Relaxed structures: P-3m1 Ba5Nb4O15(0001) on Fd-3m Si(111)

3 cells of Ba5Nb4O15(0001) on 7 of Si(111), with [1-100] along [2-31]; the film is strained by +1.3% and +1.3% in the plane and −0.8% along its normal. The learned potential PET-MAD placed the film on the substrate, for up to three pairs of terminations. DFT then relaxed up to 6 Å on each side of the interface, with the rest of the substrate held and the rest of the film rigid, and the same atoms of each slab alone.

The interface (30 Ba, 7 H, 24 Nb, 90 O and 112 Si atoms), relaxed in r2SCAN+rVV10:
263
Lattice="-1.9202 9.9774 0 -7.6806 -6.6516 0 0 0 64" pbc="T T F"
H -5.749 -3.32 7.681
H -7.669 0.006 7.681
H -3.829 0.006 7.681
H -9.589 3.332 7.681
H -5.749 3.332 7.681
H -1.909 3.332 7.681
H -3.829 6.657 7.681
Si -5.752 -3.322 9.175
Si -7.672 0.004 9.175
Si -3.832 0.004 9.175
Si -9.592 3.33 9.175
Si -5.752 3.33 9.175
Si -1.911 3.33 9.175
Si -3.832 6.655 9.175
Si -7.673 -2.215 9.931
Si -3.833 -2.215 9.931
Si -5.753 1.111 9.931
Si -1.913 1.111 9.931
Si -7.673 4.437 9.931
Si -3.833 4.437 9.931
Si -1.912 7.763 9.931
Si -7.671 -2.214 12.28
Si -3.831 -2.214 12.28
Si -5.751 1.112 12.28
Si -1.911 1.112 12.28
Si -7.671 4.438 12.28
Si -3.831 4.438 12.28
Si -1.911 7.764 12.28
Si -7.671 -4.431 13.06
Si -5.751 -1.106 13.06
Si -1.911 -1.106 13.06
Si -7.671 2.22 13.06
Si -3.831 2.22 13.06
Si -5.751 5.546 13.06
Si -1.91 5.546 13.06
Si -7.681 -4.434 15.406
Si -5.76 -1.109 15.406
Si -1.92 -1.109 15.406
Si -7.681 2.217 15.406
Si -3.84 2.217 15.406
Si -5.76 5.543 15.406
Si -1.92 5.543 15.406
Si -5.76 -3.326 16.19
Si -7.681 0 16.19
Si -3.84 0 16.19
Si 0 0 16.19
Si -5.76 3.326 16.19
Si -1.92 3.326 16.19
Si -3.84 6.652 16.19
Si -5.76 -3.326 18.542
Si -7.681 0 18.542
Si -3.84 0 18.542
Si 0 0 18.542
Si -5.76 3.326 18.542
Si -1.92 3.326 18.542
Si -3.84 6.652 18.542
Si -7.681 -2.217 19.326
Si -3.84 -2.217 19.326
Si -5.76 1.109 19.326
Si -1.92 1.109 19.326
Si -7.681 4.434 19.326
Si -3.84 4.434 19.326
Si -1.92 7.76 19.326
Si -7.681 -2.217 21.678
Si -3.84 -2.217 21.678
Si -5.76 1.109 21.678
Si -1.92 1.109 21.678
Si -7.681 4.434 21.678
Si -3.84 4.434 21.678
Si -1.92 7.76 21.678
Si -7.681 -4.434 22.462
Si -5.76 -1.109 22.462
Si -1.92 -1.109 22.462
Si -7.681 2.217 22.462
Si -3.84 2.217 22.462
Si -5.76 5.543 22.462
Si -1.92 5.543 22.462
Si -7.681 -4.434 24.813
Si -5.76 -1.109 24.813
Si -1.92 -1.109 24.813
Si -7.681 2.217 24.813
Si -3.84 2.217 24.813
Si -5.76 5.543 24.813
Si -1.92 5.543 24.813
Si -5.76 -3.326 25.597
Si -7.681 0 25.597
Si -3.84 0 25.597
Si 0 0 25.597
Si -5.76 3.326 25.597
Si -1.92 3.326 25.597
Si -3.84 6.652 25.597
Si -5.754 -3.326 27.956
Si -7.676 0 27.965
Si -3.839 -0.01 27.972
Si -0.011 -0.001 27.958
Si -5.762 3.307 27.952
Si -1.913 3.316 27.964
Si -3.841 6.645 27.96
Si -7.674 -2.22 28.738
Si -7.678 4.427 28.705
Si -3.844 4.419 28.712
Si -1.921 7.756 28.734
Si -3.834 -2.231 28.758
Si -5.754 1.1 28.763
Si -1.926 1.102 28.764
Si -7.605 -2.214 31.113
Si -3.853 -2.154 31.137
Si -5.741 1.123 31.14
Si -1.892 1.144 31.144
Si -3.87 4.449 31.086
Si -7.681 4.475 31.061
Si -1.897 7.858 31.116
Si -1.893 5.582 31.292
Si -5.763 5.597 31.726
Si -7.665 -4.404 31.83
Si -1.911 -1.079 31.809
Si -7.642 2.264 31.771
Si -3.821 2.256 31.785
Si -5.763 -1.073 31.902
Ba -3.903 -0.024 34.607
Ba -7.746 4.402 34.607
Ba -1.989 5.504 34.648
O -7.726 -3.477 34.85
O -4.785 -2.72 34.835
O -6.936 -0.567 34.845
O -1.156 0.552 34.831
O -8.627 1.714 34.846
O -5.793 2.042 34.828
O -2.865 2.82 34.824
O -4.996 4.984 34.834
O -3.878 7.6 34.822
Nb -7.111 1.071 35.65
Nb -5.194 6.621 35.644
Nb -1.356 2.175 35.651
Ba -6.472 -2.256 36.874
Ba -4.557 3.289 36.87
Ba -2.631 8.832 36.872
O -7.397 -5.08 37.127
O -3.566 -1.645 37.126
O -8.457 -0.049 37.13
O -5.475 0.464 37.128
O -2.694 1.063 37.127
O -7.405 2.788 37.13
O -1.657 3.898 37.127
O -6.535 5.495 37.127
O -3.554 6.011 37.123
Nb -3.914 -0.038 38.17
Nb -7.753 4.396 38.168
Nb -1.994 5.506 38.174
O -6.153 -3.919 39.381
O -8.073 -1.701 39.383
O -5.194 -1.147 39.385
O -2.313 -0.592 39.383
Ba -7.115 1.07 39.383
O -4.233 1.623 39.381
Ba -1.355 2.178 39.383
O -9.034 3.288 39.385
O -6.153 3.842 39.383
O -3.274 4.396 39.385
Ba -5.195 6.613 39.383
O -2.313 7.167 39.381
Nb -6.475 -2.256 40.613
Nb -4.555 3.287 40.613
Nb -2.635 8.83 40.613
O -7.72 -3.349 41.628
O -4.906 -2.789 41.63
O -6.796 -0.633 41.63
O -1.036 0.476 41.63
O -8.746 1.646 41.63
O -5.8 2.194 41.628
O -2.986 2.754 41.63
O -4.876 4.91 41.63
O -3.88 7.737 41.628
Ba -3.915 -0.039 41.82
Ba -7.756 4.395 41.82
Ba -1.995 5.504 41.82
Nb -7.116 1.07 43.09
Nb -1.355 2.179 43.09
Nb -5.196 6.613 43.09
O -7.494 -5.063 43.91
O -3.532 -1.734 43.911
O -8.399 0.031 43.911
O -5.574 0.48 43.91
O -2.638 1.139 43.911
O -7.373 2.701 43.911
O -1.612 3.809 43.911
O -6.479 5.574 43.911
O -3.653 6.023 43.91
Ba -6.475 -2.256 44.374
Ba -4.555 3.287 44.374
Ba -2.635 8.83 44.374
Ba -3.916 -0.039 46.05
Ba -7.756 4.396 46.05
Ba -1.996 5.504 46.05
O -7.756 -3.428 46.514
O -4.818 -2.778 46.514
O -6.848 -0.561 46.514
O -1.088 0.547 46.514
O -8.659 1.656 46.514
O -5.835 2.115 46.514
O -2.898 2.765 46.514
O -4.928 4.982 46.514
O -3.915 7.658 46.514
Nb -7.115 1.07 47.333
Nb -1.354 2.179 47.333
Nb -5.195 6.613 47.333
Ba -6.475 -2.256 48.604
Ba -4.555 3.287 48.604
Ba -2.635 8.83 48.604
O -7.403 -5.052 48.795
O -3.586 -1.663 48.794
O -8.431 -0.052 48.797
O -5.483 0.491 48.795
O -2.67 1.056 48.797
O -7.427 2.772 48.794
O -1.666 3.88 48.794
O -6.51 5.491 48.797
O -3.562 6.034 48.795
Nb -3.914 -0.038 49.811
Nb -7.754 4.396 49.811
Nb -1.994 5.505 49.811
O -6.153 -3.919 51.039
O -8.073 -1.701 51.041
O -5.194 -1.147 51.043
O -2.313 -0.592 51.041
Ba -7.115 1.07 51.041
O -4.233 1.623 51.039
Ba -1.355 2.178 51.041
O -9.034 3.288 51.043
O -6.153 3.842 51.041
O -3.274 4.396 51.043
Ba -5.195 6.613 51.041
O -2.313 7.167 51.039
Nb -6.477 -2.256 52.263
Nb -4.556 3.287 52.263
Nb -2.636 8.83 52.263
O -7.66 -3.389 53.301
O -4.898 -2.718 53.298
O -6.86 -0.659 53.3
O -1.1 0.449 53.3
O -8.738 1.716 53.298
O -5.74 2.154 53.301
O -2.978 2.825 53.298
O -4.94 4.884 53.3
O -3.82 7.697 53.301
Ba -3.92 -0.042 53.557
Ba -7.76 4.392 53.557
Ba -1.999 5.501 53.557
Nb -7.121 1.068 54.78
Nb -1.361 2.176 54.78
Nb -5.201 6.611 54.78
O -7.586 -5.244 55.585
O -3.338 -1.72 55.582
O -8.515 0.196 55.587
O -5.666 0.299 55.585
O -2.755 1.304 55.587
O -7.178 2.714 55.582
O -1.418 3.823 55.582
O -6.595 5.739 55.587
O -3.745 5.842 55.585
Ba -6.485 -2.263 55.846
Ba -4.565 3.28 55.846
Ba -2.645 8.823 55.846

The strained slab of P-3m1 Ba5Nb4O15(0001) alone (30 Ba, 24 Nb and 90 O atoms), relaxed in r2SCAN+rVV10:
144
Lattice="-1.9202 9.9774 0 -7.6806 -6.6516 0 0 0 34.56" pbc="T T F"
Ba -3.904 -0.045 6.679
Ba -7.745 4.393 6.679
Ba -1.981 5.499 6.679
O -7.648 -3.581 6.909
O -4.729 -2.627 6.909
O -7.015 -0.576 6.909
O -1.256 0.533 6.907
O -8.568 1.809 6.907
O -5.726 1.96 6.909
O -2.809 2.918 6.908
O -5.097 4.966 6.908
O -3.807 7.503 6.909
Nb -7.104 1.065 7.719
Nb -1.345 2.173 7.719
Nb -5.184 6.606 7.719
Ba -6.464 -2.261 8.942
Ba -4.544 3.281 8.942
Ba -2.624 8.824 8.941
O -7.394 -5.118 9.194
O -3.526 -1.643 9.196
O -8.471 -0.03 9.193
O -5.474 0.425 9.195
O -2.71 1.079 9.194
O -7.367 2.791 9.196
O -1.607 3.9 9.196
O -6.55 5.512 9.194
O -3.555 5.968 9.194
Nb -3.904 -0.045 10.241
Nb -7.744 4.389 10.241
Nb -1.984 5.498 10.241
O -6.143 -3.926 11.45
O -8.063 -1.708 11.453
O -5.184 -1.153 11.454
O -2.302 -0.599 11.453
Ba -7.105 1.063 11.452
O -4.223 1.617 11.45
Ba -1.344 2.171 11.452
O -9.024 3.281 11.454
O -6.142 3.835 11.453
O -3.263 4.39 11.454
Ba -5.184 6.606 11.452
O -2.303 7.16 11.45
Nb -6.464 -2.262 12.682
Nb -4.544 3.281 12.682
Nb -2.624 8.824 12.682
O -7.71 -3.355 13.698
O -4.896 -2.795 13.699
O -6.786 -0.64 13.699
O -1.026 0.469 13.699
O -8.736 1.639 13.699
O -5.79 2.188 13.698
O -2.976 2.748 13.699
O -4.866 4.903 13.699
O -3.87 7.731 13.698
Ba -3.905 -0.046 13.89
Ba -7.745 4.388 13.89
Ba -1.985 5.497 13.89
Nb -7.106 1.063 15.16
Nb -1.345 2.172 15.16
Nb -5.185 6.606 15.16
O -7.483 -5.07 15.979
O -3.522 -1.741 15.98
O -8.389 0.024 15.98
O -5.563 0.473 15.979
O -2.628 1.133 15.98
O -7.362 2.694 15.98
O -1.602 3.802 15.98
O -6.468 5.567 15.98
O -3.643 6.016 15.979
Ba -6.465 -2.263 16.443
Ba -4.545 3.28 16.443
Ba -2.625 8.823 16.443
Ba -3.906 -0.045 18.12
Ba -7.746 4.389 18.12
Ba -1.985 5.498 18.12
O -7.745 -3.435 18.584
O -4.808 -2.785 18.583
O -6.838 -0.568 18.584
O -1.077 0.541 18.584
O -8.648 1.649 18.583
O -5.825 2.108 18.584
O -2.888 2.758 18.583
O -4.918 4.975 18.584
O -3.905 7.651 18.584
Nb -7.104 1.063 19.402
Nb -1.344 2.172 19.402
Nb -5.184 6.606 19.402
Ba -6.465 -2.263 20.673
Ba -4.544 3.28 20.673
Ba -2.624 8.823 20.673
O -7.393 -5.059 20.864
O -3.576 -1.67 20.863
O -8.42 -0.059 20.866
O -5.472 0.484 20.864
O -2.66 1.05 20.866
O -7.416 2.765 20.863
O -1.656 3.873 20.863
O -6.5 5.484 20.866
O -3.552 6.027 20.864
Nb -3.904 -0.045 21.881
Nb -7.744 4.389 21.881
Nb -1.983 5.498 21.881
O -6.143 -3.926 23.109
O -8.063 -1.708 23.111
O -5.184 -1.153 23.112
O -2.302 -0.599 23.111
Ba -7.105 1.063 23.11
O -4.223 1.617 23.109
Ba -1.344 2.171 23.11
O -9.024 3.281 23.112
O -6.142 3.835 23.111
O -3.263 4.39 23.112
Ba -5.184 6.606 23.11
O -2.303 7.16 23.109
Nb -6.466 -2.262 24.332
Nb -4.546 3.28 24.332
Nb -2.626 8.823 24.332
O -7.65 -3.396 25.37
O -4.888 -2.725 25.368
O -6.85 -0.666 25.369
O -1.089 0.443 25.369
O -8.728 1.709 25.368
O -5.73 2.147 25.37
O -2.967 2.818 25.368
O -4.93 4.877 25.369
O -3.81 7.69 25.37
Ba -3.909 -0.049 25.627
Ba -7.75 4.386 25.627
Ba -1.989 5.494 25.627
Nb -7.111 1.061 26.849
Nb -1.35 2.169 26.849
Nb -5.191 6.604 26.849
O -7.576 -5.25 27.654
O -3.328 -1.727 27.651
O -8.505 0.189 27.656
O -5.655 0.293 27.654
O -2.744 1.297 27.656
O -7.168 2.707 27.651
O -1.408 3.816 27.651
O -6.585 5.732 27.656
O -3.735 5.836 27.654
Ba -6.475 -2.27 27.915
Ba -4.555 3.273 27.915
Ba -2.635 8.816 27.915
